Relaxed crystal structures

MgCd (Pmma), relaxed in PBE:
{"group": "Pmma", "cell": {"a": 5.045, "b": 3.255, "c": 5.268}, "sites": [["Mg", "2e", 0.25, 0, 0.1854], ["Cd", "2f", 0.25, 0.5, 0.6838]]}

PtCd (P4/mmm), relaxed in PBE:
{"group": "P4/mmm", "cell": {"a": 3.002, "c": 3.884}, "sites": [["Cd", "1a", 0, 0, 0], ["Pt", "1d", 0.5, 0.5, 0.5]]}

Pt3Cd (Pm-3m), relaxed in PBE:
{"group": "Pm-3m", "cell": {"a": 4.037}, "sites": [["Cd", "1a", 0, 0, 0], ["Pt", "3c", 0, 0.5, 0.5]]}

Au3Cd (I4/mmm), relaxed in PBE:
{"group": "I4/mmm", "cell": {"a": 4.198, "c": 16.833}, "sites": [["Cd", "4e", 0, 0, 0.1271], ["Au", "4c", 0, 0.5, 0], ["Au", "4d", 0, 0.5, 0.25], ["Au", "4e", 0, 0, 0.3773]]}

Pt3Cd (Cmmm), relaxed in PBE:
{"group": "Cmmm", "cell": {"a": 7.89, "b": 5.816, "c": 2.86}, "sites": [["Cd", "2a", 0, 0, 0], ["Pt", "2b", 0.5, 0, 0], ["Pt", "4f", 0.25, 0.25, 0.5]]}

Pt3Cd (Pmma), relaxed in PBE:
{"group": "Pmma", "cell": {"a": 9.39, "b": 2.853, "c": 4.905}, "sites": [["Pt", "2a", 0, 0, 0], ["Pt", "2d", 0, 0.5, 0.5], ["Cd", "2e", 0.25, 0, 0.3448], ["Pt", "2f", 0.25, 0.5, 0.8449]]}

PdCdSb (F-43m), relaxed in PBE:
{"group": "F-43m", "cell": {"a": 6.466}, "sites": [["Cd", "4a", 0, 0, 0], ["Sb", "4b", 0.5, 0.5, 0.5], ["Pd", "4c", 0.25, 0.25, 0.25]]}

CdPdTe (F-43m), relaxed in PBE:
{"group": "F-43m", "cell": {"a": 6.541}, "sites": [["Cd", "4a", 0, 0, 0], ["Te", "4b", 0.5, 0.5, 0.5], ["Pd", "4c", 0.25, 0.25, 0.25]]}

Pt2AuCd (R-3m), relaxed in PBE:
{"group": "R-3m", "cell": {"a": 2.909, "c": 27.919}, "sites": [["Cd", "3a", 0, 0, 0], ["Au", "3b", 0, 0, 0.5], ["Pt", "6c", 0, 0, 0.251]]}

Pt7Au2Cd3 (P2/m), relaxed in PBE:
{"group": "P2/m", "cell": {"a": 4.914, "b": 2.889, "c": 14.259, "beta": 92.38}, "sites": [["Cd", "1a", 0, 0, 0], ["Pt", "1e", 0.5, 0.5, 0], ["Cd", "2m", 0.6552, 0, 0.1692], ["Pt", "2n", 0.1593, 0.5, 0.1682], ["Pt", "2m", 0.3329, 0, 0.3325], ["Pt", "2n", 0.8384, 0.5, 0.3326], ["Au", "1c", 0, 0, 0.5], ["Au", "1h", 0.5, 0.5, 0.5]]}

Pt2AuCd (P2/m), relaxed in PBE:
{"group": "P2/m", "cell": {"a": 4.936, "b": 2.913, "c": 19.017, "beta": 92.13}, "sites": [["Cd", "2m", 0.1885, 0, 0.0644], ["Pt", "2n", 0.6883, 0.5, 0.0616], ["Cd", "2m", 0.5822, 0, 0.189], ["Pt", "2n", 0.0772, 0.5, 0.1891], ["Pt", "2m", 0.9417, 0, 0.3106], ["Pt", "2n", 0.4346, 0.5, 0.3113], ["Au", "2m", 0.3078, 0, 0.4377], ["Au", "2n", 0.8081, 0.5, 0.434]]}

Pt9Au3Cd4 (Pm), relaxed in PBE:
{"group": "Pm", "cell": {"a": 4.927, "b": 2.899, "c": 18.978, "beta": 92.13}, "sites": [["Cd", "1a", 0.189, 0, 0.0645], ["Cd", "1a", 0.8138, 0, 0.9347], ["Pt", "1b", 0.6892, 0.5, 0.061], ["Pt", "1b", 0.314, 0.5, 0.9378], ["Cd", "1a", 0.5857, 0, 0.1889], ["Cd", "1a", 0.4212, 0, 0.8093], ["Pt", "1b", 0.0808, 0.5, 0.1905], ["Pt", "1b", 0.9254, 0.5, 0.8096], ["Pt", "1a", 0.9405, 0, 0.3122], ["Pt", "1a", 0.0624, 0, 0.6878], ["Pt", "1b", 0.4372, 0.5, 0.3114], ["Pt", "1b", 0.5704, 0.5, 0.6859], ["Au", "1a", 0.3021, 0, 0.4372], ["Pt", "1b", 0.8034, 0.5, 0.4317], ["Au", "1a", 0.6945, 0, 0.5577], ["Au", "1b", 0.1923, 0.5, 0.5647]]}

PtAu (Pm), relaxed in PBE:
{"group": "Pm", "cell": {"a": 4.971, "b": 2.848, "c": 7.081, "beta": 89.94}, "sites": [["Pt", "1a", 0, 0, 0], ["Pt", "1b", 0.5047, 0.5, -0.0072], ["Au", "1a", 0.3333, 0, 0.3263], ["Pt", "1b", 0.8338, 0.5, 0.3216], ["Au", "1a", 0.6705, 0, 0.6574], ["Au", "1b", 0.1666, 0.5, 0.667]]}
